Relaxed structures from a DFT study of the gas-phase ligand exchange GeCl4 + Al(C2H5)3 → GeCl3CH2CH3 + Al(C2H5)2Cl

They can include metastable forms and fragments. Learned potentials proposed many of the starting structures.

A free molecule (2 C, 3 Cl, 1 Ge and 5 H atoms, singlet), relaxed in ωB97X-D3(BJ):
11
pbc="F F F"
C -0.378 -1.418 0.237
H -0.333 -1.697 -0.827
H 0.585 -1.688 0.697
H -1.161 -2.029 0.713
C -0.678 0.072 0.408
H -1.638 0.355 -0.051
H -0.722 0.365 1.469
Ge 0.668 1.181 -0.41
Cl 0.245 3.254 -0.175
Cl 0.825 0.791 -2.499
Cl 2.588 0.814 0.438

The products' complex (1 Al, 6 C, 4 Cl, 1 Ge and 15 H atoms, singlet), relaxed in ωB97X-D3(BJ):
27
pbc="F F F"
Cl -0.597 -0.704 -1.758
Ge 0.102 2.465 -0.397
Cl -1.852 2.788 -1.125
Cl 0.658 4.191 0.724
Cl -0.04 0.981 1.215
Al -0.859 -1.236 0.312
C -2.698 -1.23 0.953
H -3.141 -2.195 0.637
H -2.683 -1.275 2.058
C -3.587 -0.073 0.479
H -4.631 -0.174 0.823
H -3.608 -0.003 -0.62
H -3.218 0.897 0.85
C 0.53 -2.391 1.05
H 0.271 -3.421 0.738
H 0.436 -2.398 2.152
C 1.976 -2.079 0.642
H 2.298 -1.097 1.028
H 2.695 -2.823 1.024
H 2.087 -2.05 -0.455
C 1.447 2.072 -1.715
H 0.984 1.425 -2.472
H 1.661 3.05 -2.176
C 2.697 1.443 -1.104
H 3.116 2.066 -0.297
H 2.478 0.448 -0.692
H 3.476 1.324 -1.873

The reactants' complex (1 Al, 6 C, 4 Cl, 1 Ge and 15 H atoms, singlet), relaxed in ωB97X-D3(BJ):
27
pbc="F F F"
Cl -1.114 2.054 2.681
Ge 0.845 2.418 2.027
Cl 1.577 0.714 0.965
Cl 2.121 2.701 3.676
Cl 0.915 4.095 0.766
Al -0.499 -0.252 -0.482
C 0.756 -1.314 -1.562
H 0.202 -1.633 -2.468
H 1.556 -0.657 -1.949
C 1.364 -2.547 -0.878
H 2.033 -3.121 -1.543
H 0.582 -3.241 -0.528
H 1.958 -2.271 0.01
C -1.536 -1.131 0.943
H -2.083 -1.95 0.433
H -2.325 -0.449 1.307
C -0.766 -1.721 2.134
H -0.281 -0.934 2.735
H -1.417 -2.288 2.821
H 0.034 -2.406 1.807
C -1.062 1.494 -1.192
H -2.051 1.347 -1.668
H -1.267 2.211 -0.376
C -0.087 2.104 -2.21
H -0.421 3.083 -2.596
H 0.916 2.256 -1.775
H 0.05 1.441 -3.08
